Relaxed structures from a DFT study of Hf in place of Zr at the 180° domain wall on (100) in polar orthorhombic (Pca21) Hf0.5Zr0.5O2

They can include metastable forms and reference structures, such as a clean host or a free molecule. Learned potentials proposed many of the starting structures, and made any amorphous part.

The defect with the wall at one place (Hf33O128Zr31), relaxed in r2SCAN+rVV10:
192
Lattice="5.0629 5.039 0 -5.0629 5.039 0 -0.0854 -0.0874 41.9046" pbc="T T T"
Hf -4.965 4.945 0.156
Hf 0.094 4.945 0.158
O -2.834 5.793 0.582
O 2.22 5.792 0.583
O -1.242 3.437 1.25
O -1.243 8.477 1.252
O 1.273 3.602 1.36
O 1.274 8.643 1.361
O -0.487 0.81 1.917
O -0.486 5.848 1.921
Zr -2.432 4.915 2.44
Zr 2.629 4.915 2.439
Hf 0.055 2.578 2.772
Hf 0.055 7.618 2.772
O -3.118 6.663 3.226
O 1.947 6.664 3.225
O -1.185 3.951 3.851
O 3.878 3.952 3.851
O -3.737 3.939 3.99
O 1.326 3.939 3.99
O -0.609 1.576 4.512
O -0.609 6.615 4.512
Zr -2.469 2.566 5.053
Zr -2.469 7.606 5.053
Hf 0.062 4.906 5.393
Hf 0.062 9.945 5.393
O -3.159 5.882 5.878
O 1.904 5.882 5.877
O -1.199 3.538 6.455
O -1.199 8.577 6.455
O 1.317 3.539 6.618
O 1.317 8.578 6.618
O -0.623 0.868 7.137
O -0.623 5.907 7.137
Zr -2.477 4.915 7.68
Zr 2.587 4.915 7.68
Hf 0.051 2.572 8.016
Hf 0.051 7.611 8.016
O -3.171 6.636 8.508
O 1.892 6.636 8.508
O -1.208 3.938 9.076
O 3.855 3.938 9.076
O -3.755 3.942 9.239
O 1.308 3.943 9.239
O -0.63 1.571 9.766
O -0.63 6.61 9.766
Zr -2.488 2.563 10.304
Zr 2.575 2.563 10.304
Hf 0.046 4.905 10.641
Hf 0.045 9.944 10.64
O -3.172 5.875 11.131
O 1.89 5.875 11.131
O -1.216 3.54 11.7
O -1.216 8.579 11.7
O 1.298 3.53 11.853
O 1.298 8.569 11.853
O -0.623 0.857 12.409
O -0.622 5.895 12.409
Zr -2.494 4.909 12.927
Zr 2.569 4.909 12.927
Hf 0.042 2.573 13.264
Hf 0.043 7.612 13.264
O -3.149 6.664 13.733
O 1.914 6.664 13.733
O -1.233 3.917 14.33
O 3.83 3.917 14.33
O -3.781 3.966 14.445
O 1.282 3.966 14.445
O -0.538 1.615 15.085
O -0.538 6.654 15.086
Zr -2.513 2.556 15.541
Zr 2.55 2.556 15.541
Hf 0.062 4.886 15.868
Hf 0.062 9.925 15.868
O -2.892 5.739 16.248
O 2.171 5.738 16.248
O 1.186 3.331 17.013
O -1.331 3.662 17.003
O 1.186 8.37 17.013
O -1.331 8.701 17.003
O 0.166 0.728 17.733
O 0.166 5.767 17.733
Zr -2.727 4.904 18.155
Zr 2.336 4.904 18.155
Hf -0.17 2.569 18.479
Hf -0.17 7.608 18.479
O -2.139 6.702 18.884
O 2.924 6.702 18.884
O -3.965 3.981 19.57
O 1.097 3.981 19.57
O -1.42 3.931 19.689
O 3.642 3.931 19.689
O 0.465 1.616 20.244
O 0.464 6.655 20.244
Zr 2.352 2.58 20.759
Zr 2.352 7.619 20.759
Hf -0.169 4.916 21.094
Hf 4.893 4.916 21.094
O -2.03 5.882 21.562
O 3.034 5.881 21.561
O 1.089 3.546 22.164
O 1.089 8.585 22.165
O -1.428 3.552 22.32
O -1.428 8.59 22.32
O 0.507 0.874 22.841
O 0.506 5.913 22.842
Zr -2.7 4.924 23.381
Zr 2.363 4.924 23.382
Hf -0.163 2.582 23.717
Hf -0.163 7.622 23.718
O -2.004 6.644 24.21
O 3.057 6.646 24.207
O 1.094 3.95 24.778
O -3.969 3.95 24.778
O -1.423 3.948 24.947
O 3.64 3.949 24.947
O 0.521 1.58 25.46
O 0.521 6.62 25.463
Zr -2.692 2.573 26.008
Zr 2.371 2.571 26.008
Hf -0.161 4.918 26.341
Hf 4.908 4.918 26.342
O -1.999 5.891 26.846
O 3.077 5.898 26.841
O 1.097 3.552 27.396
O 1.103 8.594 27.403
O -1.422 3.555 27.576
O -1.417 8.588 27.569
O 0.545 0.881 28.086
O 0.533 5.923 28.08
Hf -2.691 4.919 28.625
Zr 2.376 4.925 28.63
Hf -0.153 2.579 28.96
Hf -0.158 7.616 28.965
O -1.993 6.629 29.462
O 3.077 6.64 29.462
O 1.1 3.946 30.018
O -3.958 3.955 30.013
O 3.648 3.943 30.193
O -1.421 3.958 30.182
O 0.525 1.582 30.71
O 0.534 6.619 30.706
Zr -2.681 2.575 31.25
Zr 2.378 2.567 31.251
Hf -0.152 4.917 31.584
Hf 4.912 4.916 31.585
O -1.986 5.892 32.087
O 3.075 5.893 32.083
O 1.106 3.551 32.643
O 1.106 8.589 32.642
O -1.409 3.545 32.81
O -1.41 8.585 32.814
O 0.534 0.878 33.332
O 0.532 5.917 33.331
Zr -2.678 4.922 33.877
Zr 2.384 4.922 33.875
Hf -0.148 2.579 34.211
Hf -0.149 7.618 34.21
O -1.987 6.644 34.708
O 3.076 6.644 34.706
O -3.953 3.943 35.27
O 1.11 3.943 35.269
O -1.405 3.952 35.431
O 3.657 3.952 35.433
O 0.53 1.578 35.965
O 0.531 6.617 35.965
Zr -2.676 2.572 36.497
Zr 2.387 2.572 36.498
Hf -0.142 4.912 36.838
Hf 4.921 4.911 36.838
O -1.992 5.88 37.328
O 3.07 5.88 37.328
O 1.116 3.551 37.899
O 1.116 8.59 37.899
O -1.405 3.526 38.032
O -1.405 8.566 38.032
O 0.494 0.846 38.621
O 0.494 5.886 38.621
Zr -2.651 4.91 39.116
Zr 2.411 4.911 39.116
Hf -0.169 2.58 39.453
Hf -0.171 7.618 39.453
O -2.128 6.715 39.912
O 2.938 6.714 39.915
O -3.87 3.859 40.531
O 1.192 3.862 40.531
O -1.326 4.071 40.631
O 3.736 4.073 40.632
O 0.171 1.667 41.268
O 0.163 6.706 41.268
Zr -2.659 2.53 41.735
Zr 2.404 2.531 41.734

The defect with the wall at one place (Hf33O128Zr31), relaxed in r2SCAN+rVV10:
192
Lattice="5.0629 5.039 0 -5.0629 5.039 0 -0.0854 -0.0874 41.9046" pbc="T T T"
Hf -4.951 4.935 0.157
Hf 0.112 4.935 0.157
O -2.821 5.783 0.584
O 2.243 5.783 0.583
O -1.225 3.428 1.251
O -1.225 8.467 1.251
O 1.291 3.595 1.361
O 1.292 8.634 1.361
O -0.468 0.801 1.919
O -0.468 5.84 1.919
Zr -2.413 4.906 2.44
Zr 2.65 4.907 2.44
Hf 0.075 2.57 2.772
Hf 0.075 7.609 2.772
O -3.097 6.655 3.227
O 1.966 6.656 3.226
O -1.162 3.944 3.851
O 3.9 3.944 3.851
O -3.715 3.931 3.992
O 1.348 3.932 3.991
O -0.589 1.568 4.512
O -0.589 6.607 4.512
Zr -2.446 2.56 5.054
Zr -2.446 7.6 5.054
Hf 0.085 4.9 5.393
Hf 0.085 9.939 5.393
O -3.137 5.878 5.88
O 1.926 5.877 5.879
O -1.174 3.532 6.455
O -1.173 8.571 6.454
O 1.343 3.535 6.622
O 1.343 8.575 6.621
O -0.601 0.865 7.135
O -0.601 5.904 7.135
Zr -2.45 4.911 7.681
Zr 2.613 4.911 7.682
Hf 0.077 2.567 8.016
Hf 0.077 7.606 8.016
O -3.151 6.626 8.516
O 1.914 6.628 8.512
O -1.179 3.934 9.075
O 3.884 3.934 9.074
O -3.725 3.933 9.249
O 1.337 3.934 9.248
O -0.611 1.566 9.759
O -0.611 6.603 9.758
Zr -2.457 2.56 10.309
Zr -2.457 7.596 10.308
Hf 0.07 4.905 10.64
Hf 0.074 9.944 10.641
O -3.154 5.88 11.149
O 1.897 5.887 11.142
O -1.188 3.545 11.701
O -1.182 8.58 11.694
O 1.332 3.538 11.871
O 1.336 8.583 11.877
O -0.623 0.874 12.378
O -0.633 5.909 12.386
Hf -2.458 4.909 12.925
Zr 2.601 4.915 12.931
Hf 0.072 2.566 13.264
Hf 0.066 7.607 13.26
O -3.157 6.618 13.764
O 1.897 6.629 13.764
O -1.191 3.944 14.312
O 3.877 3.937 14.317
O -3.729 3.948 14.484
O 1.329 3.933 14.494
O -0.622 1.57 15.004
O -0.613 6.612 15.009
Zr -2.467 2.567 15.551
Zr -2.464 7.597 15.551
Hf -4.997 4.908 15.884
Hf 0.066 4.909 15.885
O -3.165 5.885 16.39
O 1.899 5.887 16.385
O -1.191 3.543 16.941
O -1.191 8.583 16.942
O 1.326 3.54 17.117
O 1.324 8.578 17.114
O -0.621 0.873 17.628
O -0.623 5.912 17.629
Zr -2.469 4.916 18.178
Zr 2.595 4.917 18.176
Hf 0.062 2.572 18.509
Hf 0.061 7.611 18.51
O -3.167 6.634 19.011
O 1.896 6.635 19.01
O -1.194 3.937 19.568
O 3.868 3.938 19.568
O -3.742 3.942 19.74
O 1.321 3.942 19.741
O -0.625 1.569 20.255
O -0.625 6.608 20.256
Zr -2.473 2.565 20.801
Zr -2.473 7.605 20.802
Hf -5.005 4.909 21.136
Hf 0.058 4.909 21.136
O -3.167 5.885 21.634
O 1.895 5.884 21.634
O -1.199 3.545 22.194
O -1.199 8.584 22.195
O 1.317 3.539 22.362
O 1.317 8.577 22.362
O -0.622 0.872 22.887
O -0.622 5.911 22.887
Zr -2.477 4.917 23.425
Zr 2.586 4.917 23.426
Hf 0.057 2.575 23.762
Hf 0.057 7.614 23.762
O -3.161 6.644 24.254
O 1.902 6.644 24.254
O -1.202 3.94 24.821
O 3.861 3.94 24.821
O -3.751 3.95 24.976
O 1.312 3.95 24.976
O -0.609 1.585 25.531
O -0.609 6.624 25.531
Zr -2.479 2.572 26.048
Zr 2.584 2.572 26.048
Hf -5.004 4.908 26.385
Hf 0.059 4.908 26.385
O -3.132 5.856 26.856
O 1.931 5.856 26.855
O -1.215 3.564 27.451
O -1.215 8.603 27.451
O 1.3 3.515 27.567
O 1.3 8.554 27.567
O -0.519 0.827 28.208
O -0.519 5.865 28.208
Zr -2.493 4.925 28.663
Zr 2.57 4.925 28.662
Hf 0.082 2.595 28.991
Hf 0.082 7.633 28.991
O -2.87 6.782 29.369
O 2.19 6.782 29.37
O -1.309 3.818 30.124
O 3.754 3.82 30.124
O -3.855 4.15 30.135
O 1.208 4.149 30.135
O 0.189 1.714 30.856
O 0.187 6.753 30.856
Zr -2.704 2.576 31.277
Zr 2.36 2.576 31.276
Hf -0.146 4.911 31.601
Hf 4.917 4.912 31.601
O -2.117 5.816 32.005
O 2.947 5.817 32.004
O 1.123 3.5 32.693
O 1.123 8.539 32.693
O -1.394 3.548 32.807
O -1.394 8.587 32.807
O 0.487 0.824 33.369
O 0.487 5.863 33.369
Zr -2.683 4.901 33.88
Zr 2.38 4.901 33.879
Hf -0.143 2.566 34.216
Hf -0.143 7.605 34.216
O -2.007 6.642 34.68
O 3.056 6.642 34.68
O -3.944 3.935 35.288
O 1.119 3.935 35.288
O -1.397 3.936 35.432
O 3.666 3.936 35.431
O 0.525 1.573 35.975
O 0.525 6.612 35.975
Zr -2.671 2.559 36.498
Zr 2.392 2.559 36.498
Hf -0.132 4.896 36.841
Hf -0.132 9.935 36.841
O -1.988 5.864 37.321
O 3.074 5.863 37.321
O 1.129 3.535 37.906
O 1.129 8.574 37.906
O -1.393 3.513 38.032
O -1.393 8.552 38.032
O 0.504 0.831 38.624
O 0.503 5.87 38.624
Zr -2.638 4.899 39.117
Zr 2.425 4.899 39.117
Hf -0.155 2.568 39.454
Hf -0.155 7.607 39.454
O -2.112 6.702 39.914
O 2.951 6.702 39.913
O -3.854 3.85 40.533
O 1.209 3.85 40.533
O -1.31 4.06 40.632
O 3.752 4.06 40.631
O 0.185 1.657 41.269
O 0.186 6.696 41.269
Zr -2.642 2.52 41.735
Zr 2.421 2.52 41.735

The defect with the wall at one place (Hf33O128Zr31), relaxed in r2SCAN+rVV10:
192
Lattice="5.0629 5.039 0 -5.0629 5.039 0 -0.0854 -0.0874 41.9046" pbc="T T T"
Hf -4.968 4.944 0.157
Hf 0.095 4.944 0.157
O -2.839 5.791 0.583
O 2.224 5.791 0.583
O -1.244 3.436 1.251
O -1.244 8.475 1.252
O 1.272 3.603 1.361
O 1.272 8.642 1.361
O -0.488 0.809 1.919
O -0.488 5.848 1.919
Zr -2.434 4.913 2.44
Zr 2.629 4.914 2.44
Hf 0.053 2.577 2.772
Hf 0.053 7.617 2.772
O -3.119 6.662 3.226
O 1.945 6.663 3.226
O -1.186 3.95 3.852
O 3.877 3.95 3.852
O -3.738 3.938 3.991
O 1.325 3.938 3.991
O -0.611 1.575 4.513
O -0.611 6.614 4.513
Zr -2.471 2.565 5.054
Zr -2.471 7.604 5.054
Hf 0.06 4.905 5.394
Hf 0.06 9.944 5.394
O -3.161 5.881 5.879
O 1.902 5.881 5.878
O -1.201 3.537 6.456
O -1.2 8.576 6.456
O 1.315 3.538 6.62
O 1.315 8.577 6.62
O -0.626 0.867 7.138
O -0.625 5.906 7.138
Zr -2.478 4.914 7.681
Zr 2.585 4.914 7.681
Hf 0.049 2.571 8.017
Hf 0.049 7.61 8.017
O -3.173 6.635 8.51
O 1.89 6.635 8.51
O -1.21 3.937 9.078
O 3.853 3.937 9.078
O -3.757 3.941 9.242
O 1.306 3.941 9.242
O -0.632 1.57 9.768
O -0.632 6.609 9.768
Zr -2.489 2.562 10.306
Zr 2.573 2.562 10.306
Hf 0.044 4.904 10.643
Hf 0.044 9.943 10.643
O -3.175 5.874 11.134
O 1.888 5.874 11.134
O -1.218 3.539 11.703
O -1.218 8.578 11.703
O 1.297 3.529 11.857
O 1.296 8.568 11.857
O -0.625 0.856 12.412
O -0.624 5.894 12.412
Zr -2.496 4.908 12.93
Zr 2.567 4.908 12.929
Hf 0.041 2.573 13.267
Hf 0.041 7.611 13.267
O -3.15 6.663 13.736
O 1.912 6.663 13.736
O -1.234 3.916 14.333
O 3.828 3.916 14.333
O -3.783 3.966 14.449
O 1.28 3.965 14.449
O -0.54 1.614 15.089
O -0.54 6.653 15.089
Zr -2.514 2.554 15.544
Zr 2.549 2.555 15.544
Hf 0.06 4.886 15.872
Hf 0.06 9.924 15.872
O -2.894 5.738 16.253
O 2.169 5.737 16.252
O 1.185 3.33 17.017
O -1.332 3.661 17.006
O 1.185 8.369 17.017
O -1.332 8.699 17.006
O 0.163 0.727 17.737
O 0.164 5.766 17.738
Zr -2.728 4.903 18.158
Zr 2.335 4.903 18.159
Hf -0.171 2.568 18.484
Hf -0.171 7.607 18.483
O -2.14 6.699 18.891
O 2.921 6.701 18.889
O -3.966 3.98 19.574
O 1.096 3.98 19.574
O -1.422 3.929 19.694
O 3.642 3.93 19.693
O 0.463 1.616 20.248
O 0.46 6.657 20.25
Zr 2.352 2.578 20.763
Zr 2.352 7.618 20.763
Hf -0.173 4.916 21.099
Hf 4.895 4.915 21.098
O -2.036 5.877 21.575
O 3.041 5.885 21.567
O 1.087 3.547 22.165
O 1.093 8.589 22.171
O -1.433 3.557 22.327
O -1.428 8.589 22.32
O 0.519 0.872 22.849
O 0.509 5.915 22.841
Hf -2.707 4.918 23.376
Zr 2.362 4.924 23.383
Hf -0.164 2.581 23.716
Hf -0.169 7.617 23.72
O -2.011 6.632 24.208
O 3.057 6.645 24.207
O -3.968 3.958 24.771
O 1.09 3.951 24.777
O 3.636 3.945 24.944
O -1.432 3.959 24.935
O 0.51 1.587 25.465
O 0.519 6.623 25.461
Zr -2.693 2.577 26.003
Zr 2.367 2.567 26.003
Hf -0.162 4.917 26.335
Hf 4.901 4.918 26.338
O -1.998 5.893 26.839
O 3.065 5.894 26.835
O 1.095 3.55 27.396
O 1.096 8.589 27.395
O -1.42 3.548 27.565
O -1.421 8.587 27.568
O 0.527 0.879 28.082
O 0.525 5.918 28.08
Zr -2.689 4.923 28.63
Zr 2.373 4.924 28.627
Hf -0.155 2.58 28.961
Hf -0.156 7.618 28.961
O -1.991 6.641 29.462
O 3.072 6.641 29.46
O -3.962 3.944 30.02
O 1.101 3.944 30.02
O -1.415 3.947 30.192
O 3.647 3.947 30.193
O 0.532 1.575 30.705
O 0.532 6.614 30.705
Zr -2.684 2.57 31.253
Zr 2.379 2.57 31.253
Hf -0.151 4.915 31.587
Hf 4.912 4.915 31.586
O -1.986 5.891 32.086
O 3.076 5.891 32.086
O 1.106 3.549 32.645
O 1.106 8.588 32.645
O -1.41 3.544 32.815
O -1.41 8.583 32.815
O 0.534 0.878 33.333
O 0.535 5.917 33.333
Zr -2.678 4.921 33.877
Zr 2.385 4.921 33.877
Hf -0.148 2.578 34.212
Hf -0.148 7.617 34.212
O -1.986 6.642 34.709
O 3.077 6.642 34.709
O -3.952 3.942 35.271
O 1.111 3.942 35.27
O -1.405 3.951 35.434
O 3.658 3.951 35.434
O 0.532 1.577 35.966
O 0.532 6.616 35.966
Zr -2.676 2.571 36.498
Zr 2.387 2.571 36.498
Hf -0.142 4.911 36.839
Hf 4.921 4.911 36.838
O -1.991 5.88 37.33
O 3.072 5.879 37.33
O 1.116 3.551 37.9
O 1.116 8.59 37.9
O -1.405 3.526 38.033
O -1.405 8.565 38.033
O 0.496 0.847 38.621
O 0.495 5.886 38.621
Zr -2.652 4.91 39.117
Zr 2.411 4.91 39.117
Hf -0.17 2.579 39.453
Hf -0.17 7.618 39.453
O -2.125 6.713 39.915
O 2.938 6.713 39.915
O -3.871 3.86 40.531
O 1.192 3.86 40.531
O -1.327 4.071 40.632
O 3.736 4.071 40.632
O 0.17 1.666 41.268
O 0.17 6.705 41.268
Zr -2.661 2.529 41.735
Zr 2.402 2.529 41.735

The defect with the wall at one place (Hf33O128Zr31), relaxed in r2SCAN+rVV10:
192
Lattice="5.0629 5.039 0 -5.0629 5.039 0 -0.0854 -0.0874 41.9046" pbc="T T T"
Hf -4.966 4.944 0.158
Hf 0.097 4.945 0.158
O -2.836 5.793 0.584
O 2.226 5.792 0.583
O -1.242 3.439 1.252
O -1.241 8.477 1.252
O 1.275 3.604 1.362
O 1.275 8.643 1.362
O -0.485 0.811 1.92
O -0.485 5.85 1.92
Zr -2.431 4.916 2.441
Zr 2.632 4.917 2.441
Hf 0.057 2.58 2.773
Hf 0.056 7.619 2.773
O -3.115 6.666 3.227
O 1.948 6.666 3.227
O -1.182 3.954 3.852
O 3.881 3.954 3.852
O -3.735 3.942 3.992
O 1.328 3.942 3.992
O -0.608 1.579 4.513
O -0.608 6.618 4.513
Zr -2.467 2.57 5.055
Zr -2.467 7.61 5.055
Hf 0.064 4.91 5.394
Hf 0.064 9.949 5.394
O -3.158 5.887 5.88
O 1.905 5.887 5.88
O -1.196 3.543 6.457
O -1.196 8.582 6.457
O 1.32 3.545 6.622
O 1.32 8.584 6.622
O -0.623 0.875 7.137
O -0.623 5.913 7.137
Zr -2.474 4.921 7.682
Zr 2.589 4.922 7.682
Hf 0.053 2.578 8.018
Hf 0.053 7.617 8.017
O -3.172 6.64 8.513
O 1.891 6.64 8.513
O -1.205 3.945 9.078
O 3.858 3.945 9.078
O -3.752 3.947 9.247
O 1.311 3.947 9.247
O -0.634 1.576 9.763
O -0.634 6.615 9.763
Zr -2.484 2.571 10.308
Zr 2.579 2.571 10.308
Hf 0.046 4.914 10.643
Hf 0.046 9.953 10.643
O -3.18 5.89 11.14
O 1.884 5.89 11.139
O -1.213 3.55 11.703
O -1.213 8.589 11.702
O 1.302 3.544 11.869
O 1.302 8.583 11.869
O -0.637 0.877 12.394
O -0.637 5.916 12.394
Zr -2.493 4.923 12.933
Zr 2.57 4.923 12.932
Hf 0.041 2.581 13.269
Hf 0.041 7.62 13.269
O -3.178 6.65 13.761
O 1.885 6.65 13.761
O -1.22 3.946 14.329
O 3.843 3.946 14.329
O -3.769 3.957 14.483
O 1.294 3.956 14.483
O -0.627 1.59 15.038
O -0.627 6.629 15.039
Zr -2.498 2.577 15.556
Zr 2.565 2.577 15.556
Hf 0.039 4.913 15.893
Hf 0.039 9.952 15.893
O -3.153 5.862 16.364
O 1.911 5.861 16.363
O -1.236 3.569 16.959
O -1.236 8.609 16.959
O 1.279 3.52 17.075
O 1.278 8.559 17.075
O -0.541 0.833 17.716
O -0.541 5.87 17.715
Zr -2.515 4.93 18.169
Zr 2.547 4.932 18.171
Hf 0.061 2.601 18.499
Hf 0.057 7.639 18.498
O -2.89 6.786 18.879
O 2.163 6.786 18.879
O -1.334 3.822 19.633
O 3.73 3.827 19.632
O -3.879 4.156 19.642
O 1.183 4.156 19.643
O 0.169 1.721 20.364
O 0.156 6.761 20.364
Zr 2.337 2.581 20.785
Zr 2.333 7.622 20.784
Hf -0.174 4.918 21.111
Hf 4.894 4.919 21.108
O -2.145 5.821 21.525
O 2.93 5.828 21.514
O 1.096 3.507 22.197
O 1.1 8.55 22.202
O -1.426 3.562 22.322
O -1.421 8.596 22.315
O 0.478 0.83 22.876
O 0.469 5.873 22.868
Hf -2.718 4.9 23.379
Zr 2.351 4.907 23.386
Hf -0.17 2.57 23.718
Hf -0.176 7.606 23.721
O -2.034 6.63 24.188
O 3.034 6.643 24.187
O -3.974 3.95 24.783
O 1.084 3.943 24.788
O -1.437 3.946 24.933
O 3.631 3.931 24.943
O 0.495 1.581 25.471
O 0.504 6.617 25.466
Zr 2.359 2.557 26.003
Zr 2.362 7.606 26.002
Hf -0.167 4.904 26.337
Hf 4.895 4.905 26.339
O -2.008 5.88 26.832
O 3.054 5.881 26.828
O 1.091 3.537 27.4
O 1.092 8.576 27.399
O -1.425 3.537 27.564
O -1.426 8.576 27.567
O 0.518 0.866 28.083
O 0.517 5.906 28.082
Zr -2.694 4.913 28.629
Zr 2.368 4.914 28.627
Hf -0.16 2.57 28.961
Hf -0.16 7.608 28.962
O -1.997 6.632 29.46
O 3.066 6.633 29.458
O -3.966 3.936 30.021
O 1.097 3.936 30.021
O -1.419 3.939 30.191
O 3.644 3.939 30.192
O 0.528 1.567 30.706
O 0.527 6.606 30.705
Zr -2.688 2.562 31.253
Zr 2.375 2.563 31.253
Hf -0.154 4.907 31.587
Hf 4.909 4.907 31.586
O -1.989 5.884 32.085
O 3.073 5.884 32.085
O 1.103 3.542 32.646
O 1.103 8.581 32.645
O -1.412 3.537 32.815
O -1.412 8.577 32.815
O 0.532 0.872 33.333
O 0.532 5.911 33.333
Zr -2.68 4.916 33.877
Zr 2.383 4.915 33.877
Hf -0.15 2.572 34.212
Hf -0.15 7.611 34.212
O -1.988 6.637 34.709
O 3.075 6.637 34.709
O -3.954 3.937 35.271
O 1.109 3.937 35.271
O -1.406 3.946 35.434
O 3.657 3.946 35.434
O 0.531 1.573 35.966
O 0.531 6.612 35.966
Zr -2.677 2.568 36.498
Zr 2.386 2.568 36.499
Hf -0.143 4.907 36.839
Hf 4.92 4.907 36.839
O -1.991 5.876 37.33
O 3.071 5.876 37.33
O 1.116 3.548 37.9
O 1.116 8.587 37.9
O -1.405 3.523 38.033
O -1.405 8.563 38.033
O 0.495 0.844 38.621
O 0.495 5.883 38.622
Zr -2.651 4.909 39.117
Zr 2.412 4.909 39.117
Hf -0.169 2.577 39.454
Hf -0.169 7.616 39.454
O -2.125 6.712 39.915
O 2.938 6.712 39.915
O -3.87 3.859 40.532
O 1.193 3.859 40.532
O -1.326 4.07 40.633
O 3.737 4.07 40.633
O 0.17 1.666 41.269
O 0.17 6.705 41.269
Zr -2.658 2.53 41.735
Zr 2.405 2.53 41.735

The defect with the wall at one place (Hf33O128Zr31), relaxed in r2SCAN+rVV10:
192
Lattice="5.0629 5.039 0 -5.0629 5.039 0 -0.0854 -0.0874 41.9046" pbc="T T T"
Hf -4.966 4.944 0.159
Hf 0.097 4.944 0.159
O -2.837 5.792 0.585
O 2.227 5.792 0.585
O -1.241 3.437 1.253
O -1.241 8.476 1.253
O 1.275 3.604 1.363
O 1.275 8.642 1.362
O -0.485 0.81 1.921
O -0.485 5.849 1.92
Zr -2.43 4.914 2.441
Zr 2.633 4.915 2.441
Hf 0.057 2.578 2.774
Hf 0.057 7.617 2.773
O -3.115 6.663 3.228
O 1.948 6.663 3.228
O -1.181 3.951 3.853
O 3.882 3.951 3.853
O -3.733 3.939 3.993
O 1.33 3.939 3.993
O -0.607 1.576 4.514
O -0.607 6.615 4.514
Zr -2.465 2.567 5.056
Zr -2.465 7.606 5.056
Hf 0.066 4.907 5.395
Hf 0.066 9.945 5.395
O -3.157 5.884 5.881
O 1.906 5.883 5.881
O -1.194 3.538 6.457
O -1.194 8.577 6.457
O 1.322 3.541 6.623
O 1.322 8.58 6.623
O -0.621 0.87 7.137
O -0.621 5.909 7.137
Zr -2.471 4.916 7.683
Zr 2.592 4.916 7.683
Hf 0.056 2.572 8.018
Hf 0.056 7.611 8.018
O -3.17 6.633 8.514
O 1.893 6.634 8.514
O -1.201 3.938 9.077
O 3.861 3.939 9.077
O -3.748 3.94 9.249
O 1.315 3.94 9.249
O -0.632 1.569 9.761
O -0.632 6.608 9.761
Zr -2.48 2.563 10.309
Zr -2.48 7.602 10.309
Hf 0.049 4.908 10.643
Hf 0.049 9.947 10.643
O -3.179 5.885 11.142
O 1.884 5.885 11.142
O -1.208 3.542 11.702
O -1.209 8.581 11.701
O 1.307 3.539 11.874
O 1.307 8.578 11.874
O -0.639 0.872 12.388
O -0.639 5.911 12.388
Zr -2.487 4.915 12.935
Zr 2.575 4.915 12.935
Hf 0.042 2.571 13.269
Hf 0.043 7.61 13.269
O -3.183 6.635 13.766
O 1.88 6.635 13.766
O -1.215 3.936 14.328
O 3.848 3.936 14.328
O -3.763 3.942 14.495
O 1.3 3.942 14.495
O -0.639 1.57 15.02
O -0.639 6.609 15.02
Zr -2.495 2.563 15.559
Zr 2.568 2.563 15.559
Hf 0.039 4.905 15.895
Hf 0.039 9.944 15.895
O -3.179 5.875 16.387
O 1.884 5.875 16.387
O -1.221 3.541 16.954
O -1.222 8.58 16.954
O 1.293 3.53 17.108
O 1.293 8.57 17.109
O -0.627 0.857 17.666
O -0.628 5.896 17.665
Zr -2.499 4.909 18.181
Zr 2.564 4.909 18.182
Hf 0.039 2.575 18.518
Hf 0.039 7.613 18.518
O -3.152 6.664 18.989
O 1.913 6.667 18.987
O -1.237 3.916 19.584
O 3.827 3.917 19.584
O -3.785 3.967 19.701
O 1.278 3.967 19.699
O -0.536 1.62 20.348
O -0.535 6.657 20.343
Zr -2.514 2.556 20.795
Zr 2.548 2.553 20.797
Hf 0.058 4.887 21.122
Hf 0.061 9.926 21.123
O -2.885 5.737 21.504
O 2.179 5.736 21.496
O 1.182 3.329 22.263
O -1.338 3.676 22.264
O 1.189 8.373 22.271
O -1.332 8.702 22.256
O 0.191 0.723 22.993
O 0.188 5.768 22.985
Hf -2.743 4.891 23.401
Zr 2.329 4.904 23.406
Hf -0.172 2.566 23.729
Hf -0.177 7.601 23.732
O -2.139 6.678 24.134
O 2.931 6.697 24.131
O -3.97 3.982 24.818
O 1.09 3.975 24.819
O -1.434 3.939 24.927
O 3.634 3.922 24.937
O 0.454 1.618 25.498
O 0.465 6.653 25.494
Zr 2.347 2.569 26.004
Zr 2.351 7.618 26.005
Hf -0.174 4.911 26.339
Hf 4.888 4.911 26.341
O -2.032 5.877 26.812
O 3.029 5.878 26.807
O 1.087 3.542 27.412
O 1.087 8.58 27.412
O -1.43 3.546 27.562
O -1.431 8.585 27.565
O 0.503 0.867 28.09
O 0.501 5.907 28.089
Zr -2.702 4.92 28.629
Zr 2.36 4.92 28.626
Hf -0.164 2.578 28.963
Hf -0.165 7.617 28.963
O -2.008 6.642 29.453
O 3.055 6.643 29.452
O -3.97 3.945 30.026
O 1.094 3.945 30.026
O -1.423 3.946 30.19
O 3.64 3.946 30.192
O 0.519 1.577 30.708
O 0.519 6.616 30.708
Zr -2.692 2.569 31.252
Zr 2.371 2.569 31.253
Hf -0.157 4.912 31.587
Hf 4.906 4.913 31.587
O -1.995 5.888 32.083
O 3.067 5.888 32.083
O 1.1 3.547 32.648
O 1.1 8.585 32.647
O -1.415 3.542 32.815
O -1.415 8.582 32.815
O 0.527 0.875 33.334
O 0.527 5.914 33.334
Zr -2.683 4.92 33.877
Zr 2.38 4.92 33.877
Hf -0.152 2.577 34.213
Hf -0.152 7.616 34.213
O -1.991 6.642 34.708
O 3.072 6.642 34.708
O -3.956 3.941 35.272
O 1.107 3.941 35.272
O -1.408 3.95 35.434
O 3.655 3.95 35.434
O 0.528 1.577 35.967
O 0.528 6.616 35.967
Zr -2.679 2.57 36.499
Zr 2.384 2.571 36.499
Hf -0.144 4.91 36.84
Hf 4.919 4.91 36.84
O -1.993 5.879 37.33
O 3.07 5.879 37.33
O 1.115 3.55 37.901
O 1.115 8.589 37.901
O -1.406 3.526 38.034
O -1.406 8.564 38.034
O 0.494 0.846 38.622
O 0.494 5.885 38.622
Zr -2.652 4.91 39.118
Zr 2.411 4.91 39.118
Hf -0.17 2.579 39.454
Hf -0.17 7.618 39.455
O -2.125 6.713 39.916
O 2.938 6.713 39.916
O -3.87 3.86 40.533
O 1.193 3.86 40.533
O -1.326 4.071 40.633
O 3.737 4.071 40.633
O 0.17 1.666 41.269
O 0.171 6.705 41.269
Zr -2.658 2.53 41.736
Zr 2.404 2.53 41.736
